Relaxed surfaces of MoHf (Pm-3m)

Miller indices refer to the conventional cell with roughly a = 3.3 Å. A slab's termination, or an adsorbate's site, needn't be the most stable one. Unless it was free, the lattice is the bulk crystal's, which may come from another functional.

A (110) slab (7 Hf and 7 Mo atoms), relaxed in r2SCAN:
14
Lattice="3.3102 0 0 0 4.6814 0 0 0 29.0441" pbc="T T F"
Mo 0 0 7.624
Hf 1.655 2.341 7.567
Mo 0 2.341 9.784
Hf 1.655 0 9.866
Mo 0 0 12.219
Hf 1.655 2.341 12.164
Hf 1.655 0 14.522
Mo 0 2.341 14.522
Mo 0 0 16.825
Hf 1.655 2.341 16.88
Hf 1.655 0 19.178
Mo 0 2.341 19.261
Mo 0 0 21.42
Hf 1.655 2.341 21.478

A (100) slab (10 Hf and 10 Mo atoms), relaxed in r2SCAN with the first 8 atoms held:
20
Lattice="3.3102 0 0 0 6.6205 0 0 0 29.8961" pbc="T T F"
Hf 1.655 1.655 12.465
Hf 1.655 4.965 12.465
Mo 0 0 14.12
Mo 0 3.31 14.12
Hf 1.655 1.655 15.776
Hf 1.655 4.965 15.776
Mo 0 0 17.431
Mo 0 3.31 17.431
Mo 0 0.529 7.478
Mo 0 2.782 7.478
Hf 1.655 4.965 8.866
Hf 1.655 1.655 9.373
Mo 0 3.476 10.713
Mo 0 6.455 10.713
Hf 1.655 1.655 19.128
Hf 1.655 4.965 19.128
Mo 0 -0.001 20.84
Mo 0 3.311 20.84
Hf 1.655 1.655 22.288
Hf 1.655 4.965 22.289

A (210) slab (22 Hf and 22 Mo atoms), relaxed in r2SCAN:
44
Lattice="3.3102 0 0 0 14.8038 0 0 0 31.2842" pbc="T T F"
Hf 1.655 14.084 7.712
Mo 0 1.395 8.313
Mo 0 8.245 8.572
Hf 1.655 3.594 8.959
Hf 1.655 10.804 8.978
Mo 0 6.082 9.566
Mo 0 13.229 9.616
Hf 1.655 0.689 10.489
Hf 1.655 8.097 10.725
Mo 0 2.939 11.092
Mo 0 10.318 11.121
Hf 1.655 5.121 11.848
Hf 1.655 12.523 11.869
Mo 0 14.749 12.732
Mo 0 7.298 12.841
Hf 1.655 2.211 13.369
Hf 1.655 9.643 13.469
Mo 0 4.413 14.107
Mo 0 11.896 14.148
Hf 1.655 6.613 14.926
Hf 1.655 14.081 14.911
Mo 0 1.48 15.642
Mo 0 8.882 15.642
Hf 1.655 3.684 16.373
Hf 1.655 11.152 16.358
Mo 0 5.869 17.137
Mo 0 13.352 17.177
Hf 1.655 8.122 17.815
Hf 1.655 0.749 17.915
Mo 0 10.467 18.443
Mo 0 3.016 18.552
Hf 1.655 5.242 19.415
Hf 1.655 12.643 19.436
Mo 0 0.022 20.192
Mo 0 7.447 20.163
Hf 1.655 9.667 20.559
Hf 1.655 2.271 20.795
Mo 0 4.536 21.668
Mo 0 11.683 21.718
Hf 1.655 6.96 22.306
Hf 1.655 14.171 22.325
Mo 0 9.52 22.712
Mo 0 1.566 22.972
Hf 1.655 3.681 23.572

A (310) slab (15 Hf and 15 Mo atoms), relaxed in r2SCAN:
30
Lattice="3.3102 0 0 0 10.4679 0 0 0 29.655" pbc="T T F"
Hf 1.655 5.247 7.611
Mo 0 9.79 7.737
Hf 1.655 1.817 8.467
Mo 0 7.487 8.477
Mo 0 4.157 9.371
Hf 1.655 9.358 9.849
Mo 0 1.036 10.537
Hf 1.655 6.229 10.588
Hf 1.655 3.124 11.543
Mo 0 8.273 11.85
Mo 0 5.199 12.709
Hf 1.655 0.045 12.772
Mo 0 2.163 13.75
Hf 1.655 7.28 13.812
Hf 1.655 4.187 14.828
Mo 0 9.421 14.828
Hf 1.655 1.094 15.843
Mo 0 6.212 15.905
Mo 0 3.175 16.946
Hf 1.655 8.329 16.883
Mo 0 0.101 17.805
Hf 1.655 5.25 18.112
Hf 1.655 2.145 19.067
Mo 0 7.338 19.118
Hf 1.655 9.485 19.806
Mo 0 4.217 20.284
Mo 0 0.888 21.178
Hf 1.655 6.558 21.188
Mo 0 9.053 21.918
Hf 1.655 3.127 22.044

A (100) slab (20 Hf and 20 Mo atoms), relaxed in r2SCAN:
40
Lattice="3.3102 0 0 0 13.2409 0 0 0 31.5512" pbc="T T F"
Mo 0 10.492 7.577
Mo 0 12.68 7.577
Hf 1.655 1.527 9.112
Hf 1.655 8.403 9.112
Hf 1.655 4.965 9.156
Hf 1.655 11.586 9.539
Mo 0 3.314 10.594
Mo 0 6.617 10.594
Mo 0 0.104 10.886
Mo 0 9.827 10.886
Hf 1.655 4.965 12.297
Hf 1.655 1.689 12.424
Hf 1.655 8.242 12.424
Hf 1.655 11.586 12.646
Mo 0 3.33 14.052
Mo 0 6.601 14.052
Mo 0 0.007 14.22
Mo 0 9.923 14.22
Hf 1.655 4.965 15.64
Hf 1.655 1.655 15.776
Hf 1.655 8.276 15.776
Hf 1.655 11.586 15.911
Mo 0 3.303 17.331
Mo 0 6.628 17.331
Mo 0 9.95 17.499
Mo 0 13.221 17.499
Hf 1.655 4.965 18.905
Hf 1.655 1.621 19.127
Hf 1.655 8.309 19.127
Hf 1.655 11.586 19.255
Mo 0 3.206 20.665
Mo 0 6.724 20.665
Mo 0 9.934 20.957
Mo 0 13.238 20.957
Hf 1.655 4.965 22.012
Hf 1.655 1.783 22.439
Hf 1.655 8.148 22.439
Hf 1.655 11.586 22.395
Mo 0 3.872 23.974
Mo 0 6.059 23.974
